Relaxed structures from a DFT study of these cases:
- MoCl5 adsorbed on a full inhibitor layer of butylphosphonic acid (bound by BuPO3H2 → PC4H10O3* + ½ H2; 5.4 per nm²) on bare W(110)
- the reaction MoCl5 → MoCl4* + Cl* at a full inhibitor layer of butylphosphonic acid (bound by BuPO3H2 → PC4H10O3* + ½ H2; 5.4 per nm²) on bare W(110)
- the reaction [C4H10O3P]H* + MoCl5 → [C4H10O3P]MoCl4* + HCl at a full inhibitor layer of butylphosphonic acid (bound by BuPO3H2 → PC4H10O3* + ½ H2; 5.4 per nm²) on bare W(110)
- MoCl5 adsorbed on a full inhibitor layer of butylphosphonic acid (bound by BuPO3H2 → PC4H10O3* + ½ H2; 5.4 per nm²), less one molecule per cell, on bare W(110)
- the reaction [C4H10O3P]* + MoCl5 → Cl* + [C4H10O3P]MoCl4* at a full inhibitor layer of butylphosphonic acid (bound by BuPO3H2 → PC4H10O3* + ½ H2; 5.4 per nm²), less one molecule per cell, on bare W(110)

They can include metastable forms and reference structures, such as a clean host or a free molecule. Learned potentials proposed many of the starting structures, and made any amorphous part.

A slab (C32Cl5H80MoO24P8W84, net moment 1.8 μB), relaxed in r2SCAN+rVV10 with the first 42 atoms held:
234
Lattice="12.9382 0 0 -5.9863 11.47 0 0 0 32.5" pbc="T T F"
W 3.862 0.273 6
W 11.586 0.819 6
W 6.373 1.365 6
W 1.159 1.912 6
W 8.883 2.458 6
W 3.669 3.004 6
W -1.545 3.55 6
W 6.179 4.096 6
W 0.965 4.643 6
W 8.69 5.189 6
W 3.476 5.735 6
W -1.738 6.281 6
W 5.986 6.827 6
W 0.772 7.374 6
W 8.497 7.92 6
W 3.283 8.466 6
W -1.931 9.012 6
W 5.793 9.558 6
W 0.579 10.104 6
W -4.635 10.651 6
W 3.09 11.197 6
W 0 0 8.235
W 7.724 0.546 8.235
W 2.51 1.092 8.235
W 10.235 1.639 8.235
W 5.021 2.185 8.235
W -0.193 2.731 8.235
W 7.531 3.277 8.235
W 2.317 3.823 8.235
W 10.042 4.37 8.235
W 4.828 4.916 8.235
W -0.386 5.462 8.235
W 7.338 6.008 8.235
W 2.124 6.554 8.235
W -3.09 7.101 8.235
W 4.635 7.647 8.235
W -0.579 8.193 8.235
W 7.145 8.739 8.235
W 1.931 9.285 8.235
W -3.283 9.832 8.235
W 4.441 10.378 8.235
W -0.772 10.924 8.235
W 8.488 7.907 10.443
W -1.928 9.018 10.44
W 3.861 0.283 10.467
W 11.59 0.831 10.473
W 6.378 1.37 10.48
W 1.153 1.906 10.472
W 8.902 2.468 10.471
W 3.666 3.012 10.476
W -1.552 3.523 10.459
W 6.182 4.105 10.471
W 0.968 4.64 10.476
W 8.692 5.181 10.477
W 3.48 5.742 10.47
W -1.726 6.272 10.454
W 5.977 6.822 10.472
W 0.786 7.397 10.463
W 3.278 8.461 10.467
W 5.779 9.556 10.478
W 0.576 10.103 10.46
W -4.645 10.653 10.452
W 3.09 11.2 10.486
W -0.396 5.442 12.549
W 7.69 0.555 12.627
W 2.336 3.831 12.639
W -3.052 7.138 12.613
W -3.305 9.817 12.573
W 4.444 10.355 12.622
W 0.014 0.002 12.666
W 2.535 1.06 12.678
W 10.235 1.641 12.731
W 5.019 2.201 12.673
W -0.192 2.707 12.7
W 7.557 3.288 12.668
W 10.054 4.375 12.705
W 4.848 4.926 12.714
W 7.386 5.998 12.699
W 2.081 6.579 12.661
W 4.606 7.626 12.697
W -0.576 8.19 12.666
W 7.125 8.711 12.651
W 1.94 9.334 12.699
W -0.799 10.924 12.651
O 7.511 3.201 14.742
O 7.101 8.764 14.738
O 10.006 1.362 14.806
O 5.097 2.27 14.821
O -0.021 2.653 14.827
O 9.947 4.745 14.803
O 5.033 5.028 14.783
O 7.699 5.997 14.763
O 1.682 6.749 14.835
O -3.054 7.257 14.752
O -0.44 8.123 14.765
O 1.848 9.27 14.798
O -3.297 9.796 14.825
O -1.025 10.912 14.817
O 6.958 11.311 14.777
O 2.733 0.811 14.861
O 4.562 7.493 14.861
O 2.357 3.609 14.98
H -3.073 8.831 15.048
H 2.977 2.859 15.127
H 6.383 0.133 15.224
O 7.122 0.803 15.245
P 9.149 6.003 15.267
P 0.996 8.107 15.295
H 4.584 9.035 15.271
O 4.914 9.985 15.293
P -2.458 11.071 15.334
P 6.506 2.283 15.403
H 0.899 5.657 15.367
P 6.511 9.994 15.407
P 0.911 3.46 15.686
P 4.73 6.207 15.697
H 10.097 3.723 15.846
H 12.284 0.998 15.866
O 0.412 4.905 15.882
H 2.652 6.192 15.895
P 10.267 1.586 16.271
O 3.408 5.936 16.496
O 10.137 3.087 16.647
O 11.705 1.094 16.663
H 6.678 5.627 16.84
H 6.434 7.338 16.864
H -1.668 8.951 16.93
C 5.924 6.385 17.025
H 1.556 1.722 17.095
C 6.496 2.795 17.12
H 6.035 3.786 17.072
C 9.178 5.984 17.056
C 0.995 8.059 17.083
C 7.067 9.979 17.12
C -2.406 10.969 17.116
H 8.232 0.798 17.247
H -1.782 5.129 17.198
H 7.764 9.137 17.171
H -5.266 10.884 17.208
C 1.134 2.716 17.278
H 8.578 5.116 17.346
H 3.137 8.262 17.258
H 4.445 0.097 17.405
H 7.55 2.961 17.37
H 8.636 6.864 17.414
H 0.866 7.011 17.376
H 0.108 8.584 17.431
H 3.575 11.143 17.397
C 9.29 0.727 17.485
H 2.235 9.742 17.501
H -3.28 11.464 17.543
H 0.119 2.549 17.646
H -1.846 6.814 17.643
C -2.388 5.867 17.723
C 2.239 8.675 17.726
H -3.21 9.061 17.743
C -2.231 9.543 17.658
H 4.737 1.941 18.024
H 2.961 3.671 17.977
H 6.184 0.947 18.211
C 5.815 1.981 18.21
H 5.375 10.725 18.228
C 1.93 3.505 18.311
H 5.558 8.981 18.322
C 6.11 9.927 18.305
H 1.484 4.496 18.425
C 5.367 6.273 18.444
H 4.796 5.344 18.546
H 4.645 7.071 18.629
C 9.584 1.274 18.891
H 9.278 2.324 18.936
H -0.593 10.086 18.944
H 2.691 6.326 19.003
C -1.537 9.529 19.021
H 10.665 1.275 19.08
H -1.106 3.834 19.164
C -2.531 5.447 19.19
C 2.307 8.451 19.235
H 9.562 4.754 19.276
H 7.17 5.509 19.343
H -1.258 8.503 19.279
H 7.024 7.251 19.404
C 6.453 6.321 19.511
H -5.474 11.039 19.541
H 2.475 1.839 19.555
C 6.055 2.603 19.583
H 5.622 3.608 19.586
H -0.405 5.393 19.624
H 1.074 6.708 19.6
C 2.124 6.999 19.648
H 3.278 8.812 19.589
H 7.671 9.307 19.641
C 6.909 10.093 19.595
H 7.133 2.739 19.726
C 1.912 2.777 19.653
C -1.286 4.758 19.723
H 1.564 9.073 19.746
H 7.82 0.388 19.755
H -2.784 6.314 19.81
H 0.88 2.485 19.883
H -2.755 11.104 19.906
C 8.884 0.489 19.993
H 3.29 10.939 20.025
C -2.378 10.106 20.149
H -3.236 9.464 20.356
H 4.403 1.655 20.618
H 3.459 4 20.559
C 5.482 1.781 20.724
H 2.444 6.833 20.677
H 5.928 0.787 20.772
C 2.46 3.622 20.79
H -1.381 4.508 20.781
C 5.879 6.222 20.919
H 5.477 9.142 20.914
C 6.06 10.062 20.852
H 5.359 10.897 20.879
H 1.82 4.484 20.983
H 5.408 5.251 21.089
H 5.113 6.98 21.097
H -1.792 10.183 21.065
C 9.049 1.145 21.356
H 8.623 2.153 21.363
H 10.105 1.237 21.624
H 5.662 2.258 21.688
H 2.527 3.055 21.718
H 6.654 6.348 21.677
H 6.677 10.12 21.75
Cl -0.564 7.475 21.889
H 8.551 0.562 22.131
Cl 3.138 9.006 22.565
Cl 0.257 10.479 22.83
Mo 1.087 8.281 23.255
Cl 1.96 6.095 23.442
Cl 0.631 8.429 25.432

A slab (C32Cl5H80MoO24P8W84, net moment 1.8 μB), relaxed in r2SCAN+rVV10 with the first 42 atoms held:
234
Lattice="12.9382 0 0 -5.9863 11.47 0 0 0 32.5" pbc="T T F"
W 3.862 0.273 6
W 11.586 0.819 6
W 6.373 1.365 6
W 1.159 1.912 6
W 8.883 2.458 6
W 3.669 3.004 6
W -1.545 3.55 6
W 6.179 4.096 6
W 0.965 4.643 6
W 8.69 5.189 6
W 3.476 5.735 6
W -1.738 6.281 6
W 5.986 6.827 6
W 0.772 7.374 6
W 8.497 7.92 6
W 3.283 8.466 6
W -1.931 9.012 6
W 5.793 9.558 6
W 0.579 10.104 6
W -4.635 10.651 6
W 3.09 11.197 6
W 0 0 8.235
W 7.724 0.546 8.235
W 2.51 1.092 8.235
W 10.235 1.639 8.235
W 5.021 2.185 8.235
W -0.193 2.731 8.235
W 7.531 3.277 8.235
W 2.317 3.823 8.235
W 10.042 4.37 8.235
W 4.828 4.916 8.235
W -0.386 5.462 8.235
W 7.338 6.008 8.235
W 2.124 6.554 8.235
W -3.09 7.101 8.235
W 4.635 7.647 8.235
W -0.579 8.193 8.235
W 7.145 8.739 8.235
W 1.931 9.285 8.235
W -3.283 9.832 8.235
W 4.441 10.378 8.235
W -0.772 10.924 8.235
W 8.488 7.906 10.443
W -1.928 9.016 10.441
W 3.861 0.281 10.465
W 11.59 0.83 10.476
W 6.378 1.369 10.48
W 1.152 1.907 10.473
W 8.903 2.466 10.473
W 3.667 3.01 10.471
W -1.551 3.523 10.461
W 6.183 4.106 10.467
W 0.965 4.641 10.473
W 8.694 5.181 10.476
W 3.479 5.743 10.468
W -1.726 6.271 10.455
W 5.976 6.822 10.471
W 0.786 7.398 10.464
W 3.278 8.463 10.469
W 5.779 9.556 10.479
W 0.576 10.104 10.462
W -4.645 10.653 10.452
W 3.091 11.2 10.488
W 7.686 0.556 12.634
W 2.337 3.83 12.629
W -0.395 5.44 12.551
W -3.056 7.133 12.616
W -3.306 9.814 12.573
W 4.445 10.352 12.628
W 0.017 0.001 12.669
W 2.533 1.059 12.678
W 10.244 1.642 12.733
W 5.017 2.198 12.664
W -0.186 2.705 12.705
W 7.557 3.288 12.662
W 10.054 4.372 12.71
W 4.851 4.925 12.705
W 7.384 5.996 12.698
W 2.08 6.584 12.658
W 4.605 7.621 12.699
W -0.577 8.191 12.668
W 7.122 8.708 12.651
W 1.939 9.336 12.702
W -0.804 10.924 12.653
O 7.511 3.205 14.734
O -3.071 7.241 14.748
O 7.091 8.761 14.738
O 2.715 0.817 14.838
O 10.063 1.371 14.81
O 5.09 2.277 14.829
O 9.929 4.726 14.809
O 5.044 5.009 14.773
O 7.679 5.989 14.763
O 1.681 6.761 14.836
O -0.443 8.13 14.765
O 1.847 9.281 14.813
O -3.306 9.797 14.82
O -1.04 10.92 14.829
O 6.953 11.31 14.775
O 0.034 2.63 14.861
O 2.38 3.653 14.898
O 4.561 7.475 14.871
H 3.097 3.017 15.116
H -3.075 8.839 15.051
H 6.387 0.131 15.203
O 7.125 0.803 15.199
P 9.13 5.987 15.263
P 0.992 8.117 15.3
H 4.566 9.041 15.265
O 4.9 9.988 15.262
P -2.479 11.083 15.327
P 6.508 2.282 15.39
H 0.902 5.671 15.352
P 6.498 9.995 15.398
P 0.969 3.476 15.676
P 4.726 6.181 15.692
H 12.323 1.1 15.915
H 10.049 3.707 15.879
O 0.422 4.905 15.857
H 2.645 6.184 15.87
P 10.281 1.58 16.283
O 3.392 5.88 16.464
O 11.737 1.152 16.707
O 10.073 3.068 16.679
H 6.677 5.622 16.859
H 6.376 7.324 16.928
H -1.616 9.042 16.937
C 5.894 6.351 17.046
C 6.531 2.764 17.115
H 6.127 3.779 17.084
C 9.19 6.001 17.05
C 0.948 8.042 17.085
C 7.025 9.976 17.119
C -2.478 11.003 17.108
H 8.244 0.721 17.162
H 1.438 1.742 17.199
H -1.815 6.924 17.208
H 7.769 9.175 17.166
H -5.366 10.914 17.243
C 1.406 2.831 17.282
H -1.762 5.179 17.266
H 0.705 7.004 17.336
H 3.096 8.092 17.331
H 3.584 11.064 17.272
H 4.311 0.198 17.425
C 9.295 0.639 17.427
H 7.591 2.868 17.369
H 2.435 3.179 17.446
H 8.667 5.11 17.409
H 8.617 6.867 17.396
H 0.102 8.638 17.418
H -3.404 11.433 17.49
C -2.326 6.047 17.612
H -3.167 9.051 17.737
C -2.22 9.596 17.661
H 2.278 9.593 17.716
C 2.208 8.508 17.813
H 4.719 1.996 17.979
H 6.104 0.915 18.16
C 5.795 1.968 18.181
H 5.291 10.623 18.224
H 5.524 8.885 18.255
C 6.049 9.845 18.283
H -0.46 2.843 18.367
H 0.419 4.364 18.44
C 5.295 6.178 18.443
C 0.537 3.278 18.462
H 4.758 5.225 18.499
H 4.535 6.941 18.623
C 9.544 1.104 18.869
H 2.513 6.007 18.874
H 9.245 2.152 18.959
C -1.539 9.625 19.029
H -0.633 10.243 18.965
H 10.617 1.086 19.094
C -2.317 6.084 19.137
C 2.2 8.122 19.293
H -1.196 8.62 19.29
H 7.094 5.464 19.383
H 0.885 6.397 19.443
H 10.69 3.947 19.458
H -1.293 6.263 19.474
H -2.9 6.944 19.492
H 6.865 7.193 19.509
C 6.047 2.542 19.571
H 5.737 3.59 19.569
H 9.062 4.614 19.564
C 6.334 6.235 19.554
C 1.943 6.641 19.558
H 7.628 9.244 19.606
C 6.82 9.983 19.593
H -5.623 10.963 19.602
H 7.738 0.228 19.666
H 3.163 8.41 19.725
H 1.371 1.783 19.769
H 7.124 2.546 19.764
C 1.176 2.864 19.785
C 10.113 4.81 19.796
H 1.456 8.722 19.829
C 8.804 0.28 19.917
H 2.155 3.352 19.873
H 3.177 10.716 19.899
H -2.853 11.123 19.914
C -2.436 10.138 20.144
H -3.269 9.451 20.31
H 4.239 1.806 20.512
H 2.21 6.373 20.582
H 5.637 0.745 20.727
C 5.321 1.789 20.672
H 5.447 8.862 20.836
C 5.957 9.826 20.831
H -0.649 2.707 20.945
H 10.204 4.871 20.881
C 5.705 6.05 20.93
H 5.191 10.601 20.883
C 0.316 3.22 20.988
H 0.128 4.295 21.037
H 5.241 5.066 21.028
H 4.92 6.786 21.117
H -1.881 10.216 21.079
C 8.978 0.867 21.31
H 8.584 1.886 21.358
H 10.034 0.916 21.587
H 5.515 2.232 21.65
H 6.445 6.147 21.726
H 6.552 9.888 21.743
H 0.806 2.941 21.92
Cl -0.648 7.31 21.871
H 8.459 0.266 22.056
Cl 3.105 8.754 22.567
Cl 0.246 10.289 22.779
Mo 1.031 8.072 23.227
Cl 1.849 5.86 23.384
Cl 0.575 8.229 25.402

A slab (C32H80O24P8W84), relaxed in r2SCAN+rVV10 with the first 42 atoms held:
228
Lattice="12.9382 0 0 -5.9863 11.47 0 0 0 30" pbc="T T F"
W 3.862 0.273 6
W 11.586 0.819 6
W 6.373 1.365 6
W 1.159 1.912 6
W 8.883 2.458 6
W 3.669 3.004 6
W -1.545 3.55 6
W 6.179 4.096 6
W 0.965 4.643 6
W 8.69 5.189 6
W 3.476 5.735 6
W -1.738 6.281 6
W 5.986 6.827 6
W 0.772 7.374 6
W 8.497 7.92 6
W 3.283 8.466 6
W -1.931 9.012 6
W 5.793 9.558 6
W 0.579 10.104 6
W -4.635 10.651 6
W 3.09 11.197 6
W 0 0 8.235
W 7.724 0.546 8.235
W 2.51 1.092 8.235
W 10.235 1.639 8.235
W 5.021 2.185 8.235
W -0.193 2.731 8.235
W 7.531 3.277 8.235
W 2.317 3.823 8.235
W 10.042 4.37 8.235
W 4.828 4.916 8.235
W -0.386 5.462 8.235
W 7.338 6.008 8.235
W 2.124 6.554 8.235
W -3.09 7.101 8.235
W 4.635 7.647 8.235
W -0.579 8.193 8.235
W 7.145 8.739 8.235
W 1.931 9.285 8.235
W -3.283 9.832 8.235
W 4.441 10.378 8.235
W -0.772 10.924 8.235
W 8.486 7.907 10.449
W -1.93 9.016 10.444
W 3.86 0.28 10.467
W 11.593 0.833 10.475
W 6.379 1.369 10.48
W 1.152 1.906 10.475
W 8.903 2.47 10.471
W 3.669 3.009 10.475
W -1.551 3.525 10.462
W 6.185 4.106 10.472
W 0.966 4.641 10.471
W 8.692 5.181 10.48
W 3.48 5.742 10.47
W -1.728 6.273 10.455
W 5.978 6.822 10.474
W 0.785 7.396 10.464
W 3.277 8.459 10.467
W 5.78 9.556 10.478
W 0.573 10.101 10.461
W -4.646 10.653 10.457
W 3.09 11.201 10.483
W -0.395 5.444 12.55
W 7.699 0.551 12.613
W 2.338 3.831 12.627
W -3.056 7.133 12.618
W -3.308 9.817 12.576
W 4.437 10.36 12.608
W -0.799 10.924 12.65
W 2.529 1.06 12.675
W 10.245 1.641 12.721
W 5.019 2.198 12.669
W -0.184 2.711 12.7
W 7.557 3.28 12.672
W 10.058 4.373 12.708
W 4.853 4.926 12.703
W 7.385 5.994 12.701
W 2.08 6.579 12.656
W 4.606 7.628 12.692
W -0.576 8.19 12.669
W 7.119 8.711 12.657
W 1.939 9.332 12.696
W -5.98 11.469 12.674
O 10.069 1.372 14.83
O 7.504 3.189 14.762
O 9.944 4.725 14.84
O 5.035 5.012 14.802
O 7.684 5.983 14.792
O -3.059 7.249 14.772
O -0.44 8.129 14.794
O 7.105 8.749 14.766
O 1.866 9.276 14.832
O -3.313 9.794 14.849
O -1.036 10.912 14.837
O 6.937 11.307 14.829
O 2.708 0.822 14.865
O 5.063 2.291 14.856
O 0.032 2.651 14.863
O 2.401 3.648 14.915
O 1.683 6.747 14.863
O 4.543 7.483 14.886
H -3.072 8.826 15.045
H 3.104 2.98 15.087
H 6.304 0.155 15.25
P 9.139 5.99 15.262
P 1.003 8.114 15.294
H 4.603 8.992 15.317
P -2.479 11.082 15.312
O 7.055 0.809 15.361
P 6.477 2.299 15.421
H 0.911 5.663 15.387
O 4.929 9.94 15.43
P 6.519 9.972 15.439
P 0.988 3.464 15.673
P 4.717 6.191 15.696
H 12.32 0.934 15.911
H 10.09 3.742 15.884
O 0.475 4.895 15.937
H 2.642 6.182 15.903
P 10.324 1.606 16.284
O 3.395 5.902 16.507
O 11.771 1.159 16.716
O 10.149 3.094 16.696
H 6.686 5.665 16.857
H 6.373 7.363 16.903
H -1.621 9.045 16.949
C 5.899 6.389 17.042
H 8.269 0.766 17.139
H 1.419 1.68 17.147
C 6.489 2.846 17.136
H 6.06 3.849 17.089
C 9.196 6.012 17.061
C 0.953 8.049 17.094
C -2.429 11.025 17.105
H 7.791 9.106 17.209
C 7.1 9.952 17.154
C 1.424 2.765 17.263
H -1.747 5.219 17.306
H -1.826 6.961 17.256
H 0.694 7.015 17.345
H -5.232 10.854 17.257
H 3.603 11.105 17.283
H 4.403 0.187 17.373
C 9.314 0.682 17.43
H 7.55 2.972 17.383
H 2.464 3.078 17.428
H 8.674 5.117 17.412
H 8.61 6.875 17.394
H 3.091 8.05 17.397
H 0.11 8.661 17.404
H 2.668 0.033 17.516
C -2.332 6.075 17.647
C -2.207 9.62 17.669
H 2.313 9.587 17.693
C 2.205 8.511 17.836
H -3.164 9.097 17.757
H 4.704 2.036 18.022
H 6.117 0.995 18.186
C 5.783 2.039 18.212
H 5.395 10.713 18.219
H -0.44 2.801 18.337
H 5.54 8.966 18.298
C 6.113 9.9 18.313
C 5.322 6.236 18.448
C 0.569 3.202 18.451
H 0.483 4.293 18.462
H 4.781 5.286 18.524
H 4.569 7.006 18.632
C 9.528 1.141 18.874
H -0.591 10.233 18.947
H 9.214 2.185 18.967
C -1.51 9.637 19.029
H 10.597 1.132 19.125
H 2.514 6.063 19.059
C -2.351 6.103 19.175
C 2.159 8.192 19.334
H -1.191 8.622 19.283
H 7.128 5.515 19.368
H 10.728 3.967 19.473
H 9.078 4.569 19.52
H -1.339 6.315 19.538
C 6.385 6.302 19.535
H 0.847 6.46 19.456
H -2.978 6.937 19.519
H 6.93 7.249 19.452
H 7.719 0.22 19.582
C 6.037 2.617 19.599
H 5.686 3.651 19.612
C 6.863 10.035 19.634
H -5.51 10.975 19.616
H 1.37 1.646 19.704
C 1.886 6.726 19.659
H 7.612 9.24 19.703
C 1.184 2.726 19.763
H 7.118 2.663 19.771
C 10.107 4.801 19.804
H 3.119 8.487 19.774
H 1.403 8.819 19.821
C 8.771 0.288 19.883
H 2.166 3.2 19.887
H 3.17 10.735 19.85
H -2.764 11.179 19.918
C -2.382 10.182 20.151
H -3.241 9.529 20.32
H 4.28 1.813 20.579
H 5.713 0.798 20.735
C 5.364 1.833 20.714
H 2.074 6.515 20.715
H -0.658 2.52 20.885
H 10.146 4.845 20.894
C 5.791 6.167 20.931
H 5.366 9.093 20.884
C 5.963 10.006 20.857
H 5.274 10.852 20.851
C 0.305 3.03 20.967
H 0.103 4.102 21.04
H 5.315 5.192 21.065
H 5.022 6.924 21.104
H -1.828 10.253 21.089
C 8.867 0.835 21.301
H 8.435 1.837 21.366
H 9.908 0.912 21.625
H 5.571 2.273 21.692
H 6.552 6.277 21.706
H 6.542 10.054 21.782
H 0.776 2.711 21.899
H 8.342 0.198 22.016

A slab (C32H80O24P8W84), relaxed in r2SCAN+rVV10 with the first 42 atoms held:
228
Lattice="12.9382 0 0 -5.9863 11.47 0 0 0 30" pbc="T T F"
W 3.862 0.273 6
W 11.586 0.819 6
W 6.373 1.365 6
W 1.159 1.912 6
W 8.883 2.458 6
W 3.669 3.004 6
W -1.545 3.55 6
W 6.179 4.096 6
W 0.965 4.643 6
W 8.69 5.189 6
W 3.476 5.735 6
W -1.738 6.281 6
W 5.986 6.827 6
W 0.772 7.374 6
W 8.497 7.92 6
W 3.283 8.466 6
W -1.931 9.012 6
W 5.793 9.558 6
W 0.579 10.104 6
W -4.635 10.651 6
W 3.09 11.197 6
W 0 0 8.235
W 7.724 0.546 8.235
W 2.51 1.092 8.235
W 10.235 1.639 8.235
W 5.021 2.185 8.235
W -0.193 2.731 8.235
W 7.531 3.277 8.235
W 2.317 3.823 8.235
W 10.042 4.37 8.235
W 4.828 4.916 8.235
W -0.386 5.462 8.235
W 7.338 6.008 8.235
W 2.124 6.554 8.235
W -3.09 7.101 8.235
W 4.635 7.647 8.235
W -0.579 8.193 8.235
W 7.145 8.739 8.235
W 1.931 9.285 8.235
W -3.283 9.832 8.235
W 4.441 10.378 8.235
W -0.772 10.924 8.235
W 0.57 10.098 10.45
W 3.862 0.283 10.465
W 11.594 0.835 10.464
W 6.38 1.372 10.47
W 1.151 1.902 10.468
W 8.902 2.477 10.467
W 3.664 3.014 10.475
W -1.548 3.526 10.459
W 6.186 4.106 10.484
W 0.967 4.639 10.482
W 8.689 5.183 10.488
W 3.479 5.744 10.472
W -1.728 6.274 10.466
W 5.98 6.822 10.482
W 0.782 7.394 10.467
W 8.486 7.906 10.46
W 3.279 8.456 10.459
W -1.933 9.017 10.454
W 5.785 9.554 10.476
W -4.642 10.647 10.464
W 3.091 11.199 10.465
W 7.716 0.551 12.564
W 2.326 3.839 12.635
W -0.389 5.447 12.573
W -3.048 7.136 12.645
W -3.301 9.82 12.588
W 4.434 10.362 12.572
W -0.789 10.942 12.647
W 2.519 1.074 12.656
W 10.233 1.625 12.708
W 5.02 2.204 12.672
W -0.207 2.702 12.699
W 7.551 3.261 12.706
W 10.049 4.352 12.696
W 4.852 4.928 12.695
W 7.4 5.995 12.721
W 2.082 6.589 12.654
W 4.605 7.646 12.695
W -0.574 8.202 12.673
W 7.128 8.703 12.682
W 1.942 9.337 12.675
W 6.954 11.457 12.673
O 2.693 0.889 14.846
O 9.935 1.144 14.807
O 5.032 2.292 14.756
O -0.129 2.704 14.833
O 9.94 4.648 14.774
O 5.166 5.05 14.759
O 7.721 5.959 14.821
O -3.016 7.186 14.804
O -0.44 8.216 14.791
O 7.176 8.737 14.79
O 1.889 9.34 14.795
O -1.018 10.979 14.826
O 6.941 11.274 14.785
O 7.452 3.149 14.854
O 1.707 6.848 14.918
O 4.48 7.472 14.908
O -3.267 9.877 14.988
H 2.626 2.659 15.118
O 2.245 3.578 15.128
H -2.906 8.962 15.141
P 9.184 5.924 15.272
H 1.116 6.033 15.276
P 0.996 8.225 15.302
P -2.435 11.206 15.343
H 6.212 0.23 15.44
H 4.739 8.916 15.425
P 6.346 2.371 15.528
P 6.634 9.958 15.506
P 0.702 3.615 15.697
P 4.755 6.18 15.679
O 5.075 9.822 15.719
O 6.857 0.898 15.819
H 12.283 0.901 15.814
H 10.031 3.574 15.781
O 0.309 5.062 15.754
H 3.076 4.909 15.925
P 10.253 1.437 16.245
O 3.51 5.6 16.471
O 11.718 1.026 16.625
O 10.078 2.942 16.59
H 6.414 7.455 16.797
H 5.797 4.107 17.02
H 6.661 5.76 16.999
C 5.892 6.53 17.048
C 5.851 3.03 17.132
H -2.595 5.21 17.13
C 9.379 5.721 17.056
C 0.923 8.338 17.087
C 7.395 10.102 17.137
H -5.058 11.081 17.128
C -2.287 11.423 17.125
H 4.524 0.668 17.215
H 4.806 2.708 17.215
H -4.743 9.359 17.158
H 1.151 1.905 17.26
H 2.987 8.868 17.311
H 0.508 9.334 17.268
H -1.448 9.447 17.288
H 8.298 0.677 17.388
C 0.792 2.936 17.353
H 8.639 4.983 17.383
H 0.191 7.603 17.438
H 2.807 0.461 17.494
C 9.369 0.585 17.547
H 3.639 10.997 17.456
H -2.765 7.62 17.629
H -0.249 2.855 17.676
H 2.628 7.192 17.686
C 2.262 8.211 17.803
C -1.958 10.167 17.931
C -3.505 6.907 18
H 8.475 7.432 18.044
H 2.647 3.806 18.088
H -2.887 9.688 18.246
H 5.622 10.586 18.265
H 6.832 1.603 18.432
C 6.587 2.668 18.414
C 1.599 3.705 18.393
C 5.254 6.574 18.44
C 6.529 9.993 18.386
H 7.541 3.205 18.471
H 1.208 4.724 18.482
H 4.537 5.755 18.543
H 4.667 7.489 18.549
H 6.208 8.96 18.533
H -0.235 11.064 18.844
C 9.804 1.165 18.902
H 9.52 2.221 18.947
H 10.897 1.146 18.983
C -1.099 10.466 19.159
H -2.124 5.939 19.322
C 2.168 8.556 19.287
C -3.105 6.423 19.395
H 1.703 9.539 19.403
H 0.518 0.087 19.502
H 5.325 4.019 19.499
H 6.866 5.578 19.455
H 6.968 7.318 19.524
H 1.974 1.99 19.62
H 4.829 2.352 19.588
C 5.709 3.003 19.617
C 6.263 6.485 19.578
H -0.686 9.531 19.551
H -4.639 10.02 19.605
C 7.304 10.478 19.606
C 1.527 2.985 19.737
H 9.137 5.636 19.707
H 0.391 7.369 19.733
H 3.18 8.651 19.696
H 3.619 0.605 19.888
H 8.124 0.405 20.014
H 0.474 2.808 19.992
H 1.922 6.549 20.032
C 9.216 0.436 20.101
C 1.412 7.513 20.098
H 3.559 10.863 20.089
H -2.329 8.281 20.194
C -1.859 11.186 20.266
C -3.059 7.513 20.454
H 3.236 3.994 20.606
H -4.03 8.003 20.565
H -2.622 10.536 20.701
C 2.213 3.724 20.876
C 5.584 6.481 20.94
C 6.616 10.18 20.93
H 5.595 10.566 20.939
C 6.404 2.873 20.96
H 7.259 3.552 21.025
H 4.916 5.623 21.047
H 4.795 0.034 21.069
H 6.776 1.859 21.121
H 1.681 4.645 21.122
H 4.977 7.381 21.075
H 6.562 9.104 21.109
H 1.35 7.788 21.153
C 9.617 1.095 21.414
H -2.78 7.109 21.429
H 10.704 1.117 21.523
H 9.265 2.128 21.455
H 2.256 3.113 21.78
H 5.727 3.113 21.783
H 6.31 6.443 21.755
H 7.15 10.63 21.77
H 9.207 0.566 22.277
